Relaxed structures: Pm-3m LaZn(110) on I4/mmm Ba2HfS4(001)

6 cells of LaZn(110) on 5 of Ba2HfS4(001), with [001] along [2-10]; the film is strained by +4.2% and −1.8% in the plane and −0.5% along its normal. The learned potential PET-MAD placed the film on the substrate, for up to three pairs of terminations. DFT then relaxed up to 6 Å on each side of the interface, with the rest of the substrate held and the rest of the film rigid, and the same atoms of each slab alone.

The interface (30 Ba, 15 Hf, 30 La, 60 S and 30 Zn atoms), relaxed in r2SCAN+rVV10:
165
Lattice="4.9221 9.8442 0 -9.8442 4.9221 0 0 0 48" pbc="T T F"
S -4.925 4.919 6.941
S -0.003 4.919 6.941
S -4.925 9.841 6.941
S -0.003 9.841 6.941
S 4.919 9.841 6.941
Ba -2.458 2.459 7.36
Ba -7.38 7.381 7.36
Ba -2.458 7.381 7.36
Ba 2.464 7.381 7.36
Ba -2.458 12.303 7.36
S -4.918 2.459 9.5
S 0.004 2.459 9.5
S -7.382 4.919 9.5
Hf -4.921 4.92 9.46
S -2.46 4.919 9.5
Hf 0.001 4.92 9.46
S -4.918 7.381 9.5
S 0.004 7.381 9.5
S -7.382 9.841 9.5
Hf -4.921 9.842 9.46
S -2.46 9.841 9.5
Hf 0.001 9.842 9.46
S 2.462 9.841 9.5
S -4.918 12.303 9.5
Hf -4.921 14.764 9.46
Ba -2.461 2.461 11.734
Ba -7.383 7.383 11.734
Ba -2.461 7.383 11.734
Ba 2.461 7.383 11.734
Ba -2.461 12.305 11.734
S 0 0 12.053
S -4.922 4.922 12.053
S 0 4.922 12.053
S -4.922 9.844 12.053
S 0 9.844 12.053
S -2.461 2.461 14.809
S -7.383 7.383 14.809
S -2.461 7.383 14.809
S 2.461 7.383 14.809
S -2.461 12.305 14.809
Ba 0 0 15.127
Ba -4.922 4.922 15.127
Ba 0 4.922 15.127
Ba -4.922 9.844 15.127
Ba 0 9.844 15.127
S -4.922 2.461 17.365
Hf -2.461 2.461 17.365
S 0 2.461 17.365
S -7.383 4.922 17.365
S -2.461 4.922 17.365
S 2.461 4.922 17.365
Hf -7.383 7.383 17.365
S -4.922 7.383 17.365
Hf -2.461 7.383 17.365
S 0 7.383 17.365
Hf 2.461 7.383 17.365
S -2.461 9.844 17.365
S 2.461 9.844 17.365
S -4.922 12.305 17.365
Hf -2.461 12.305 17.365
Ba 0 0 19.603
Ba -4.922 4.922 19.603
Ba 0 4.922 19.603
Ba -4.922 9.844 19.603
Ba 0 9.844 19.603
S -2.461 2.461 19.922
S -7.383 7.383 19.922
S -2.461 7.383 19.922
S 2.461 7.383 19.922
S -2.461 12.305 19.922
S 0 0 22.677
S -4.922 4.922 22.677
S 0 4.922 22.677
S -4.922 9.844 22.677
S 0 9.844 22.677
Ba -2.461 2.461 22.996
Ba -7.383 7.383 22.996
Ba -2.461 7.383 22.996
Ba 2.461 7.383 22.996
Ba -2.461 12.305 22.996
Hf -0.016 4.951 25.042
Hf -9.816 4.911 25.192
S -7.355 4.882 25.238
Hf -4.897 4.894 25.217
S -2.428 4.926 25.244
S -4.966 7.388 25.179
Hf -0.009 9.834 25.169
Hf -4.96 9.879 25.183
S -2.478 9.879 25.25
S -4.938 12.317 25.202
S -0.032 7.376 25.337
S 2.466 9.851 25.259
S 0.023 12.274 25.258
S 0.065 2.505 25.393
S 2.401 4.946 25.398
Ba -2.393 2.431 27.248
Ba -7.242 7.249 27.31
Ba -2.718 7.515 27.274
Ba 2.454 7.494 27.373
Ba -2.394 12.262 27.375
S -4.751 4.855 27.82
S -5.007 9.918 27.8
S -4.804 14.659 27.799
S -0.004 9.797 27.999
S -0.66 5.51 28.552
La -2.948 4.748 30.308
Zn 0.564 4.617 30.469
La -0.683 7.763 30.464
La -5.748 10.185 30.509
La -4.508 14.006 30.51
La 0.812 10.968 30.573
Zn -6.142 3.926 30.685
Zn -1.126 2.125 30.783
Zn -4.056 7.546 30.821
Zn -2.638 11 30.818
Zn 2.434 8.127 30.883
La -7.288 6.955 31.117
Zn -2.982 2.904 33.037
Zn -1.564 5.981 32.985
Zn -4.734 11.882 33.041
La 0.181 3.273 33.234
La 1.724 6.362 33.217
Zn 0.289 9.228 33.197
Zn -8.086 5.068 33.28
La -4.86 5.632 33.285
Zn -6.14 8.602 33.307
La -3.026 9.002 33.286
La 3.386 9.832 33.34
La -1.493 12.266 33.26
Zn -0.872 1.677 35.848
Zn -5.794 4.138 35.848
La -2.512 4.548 35.848
Zn 0.769 4.958 35.848
La -7.434 7.009 35.848
Zn -4.153 7.419 35.848
La -0.872 7.829 35.848
Zn 2.41 8.239 35.848
La -5.794 10.29 35.848
Zn -2.512 10.7 35.848
La 0.769 11.111 35.848
La -4.153 13.572 35.848
La -0.048 3.306 38.398
La -4.97 5.768 38.398
La 1.593 6.588 38.398
La -3.329 9.049 38.398
La 3.233 9.869 38.398
La -1.689 12.33 38.398
Zn -3.327 2.903 38.487
Zn -8.249 5.364 38.487
Zn -1.686 6.185 38.487
Zn -6.609 8.646 38.487
Zn -0.046 9.466 38.487
Zn -4.968 11.927 38.487
Zn -0.84 1.664 41.032
Zn -5.762 4.125 41.032
La -2.486 4.542 41.019
Zn 0.8 4.945 41.032
La -7.408 7.003 41.019
Zn -4.122 7.406 41.032
La -0.845 7.823 41.019
Zn 2.441 8.227 41.032
La -5.767 10.284 41.019
Zn -2.481 10.688 41.032
La 0.795 11.105 41.019
La -4.127 13.566 41.019

The strained slab of Pm-3m LaZn(110) alone (30 La and 30 Zn atoms), relaxed in r2SCAN+rVV10:
60
Lattice="4.9221 9.8442 0 -9.8442 4.9221 0 0 0 24" pbc="T T F"
Zn -0.84 1.718 6.888
Zn -5.762 4.179 6.888
La -2.48 4.59 6.892
Zn 0.801 5 6.888
La -7.402 7.051 6.892
Zn -4.121 7.461 6.888
La -0.839 7.871 6.892
Zn 2.442 8.281 6.888
La -5.761 10.332 6.892
Zn -2.48 10.742 6.888
La 0.801 11.153 6.892
La -4.121 13.614 6.892
Zn -3.3 2.949 9.366
La -0.019 3.359 9.424
Zn -8.222 5.41 9.366
La -4.941 5.82 9.424
Zn -1.659 6.23 9.366
La 1.621 6.64 9.424
Zn -6.581 8.691 9.366
La -3.301 9.101 9.424
Zn -0.018 9.512 9.366
La 3.262 9.922 9.424
Zn -4.941 11.973 9.366
La -1.66 12.383 9.424
Zn -0.84 1.72 12.017
Zn -5.763 4.181 12.017
La -2.481 4.591 12.017
Zn 0.8 5.001 12.017
La -7.403 7.052 12.017
Zn -4.122 7.462 12.017
La -0.84 7.872 12.017
Zn 2.441 8.282 12.017
La -5.763 10.333 12.017
Zn -2.481 10.743 12.017
La 0.8 11.154 12.017
La -4.122 13.615 12.017
La -0.017 3.349 14.567
La -4.939 5.811 14.567
La 1.624 6.631 14.567
La -3.298 9.092 14.567
La 3.265 9.912 14.567
La -1.658 12.373 14.567
Zn -3.296 2.946 14.657
Zn -8.218 5.407 14.657
Zn -1.655 6.228 14.657
Zn -6.577 8.689 14.657
Zn -0.015 9.509 14.657
Zn -4.937 11.97 14.657
Zn -0.809 1.707 17.202
Zn -5.731 4.168 17.202
La -2.455 4.585 17.188
Zn 0.832 4.988 17.202
La -7.377 7.046 17.188
Zn -4.09 7.449 17.202
La -0.814 7.866 17.188
Zn 2.472 8.27 17.202
La -5.736 10.327 17.188
Zn -2.45 10.731 17.202
La 0.827 11.148 17.188
La -4.095 13.609 17.188
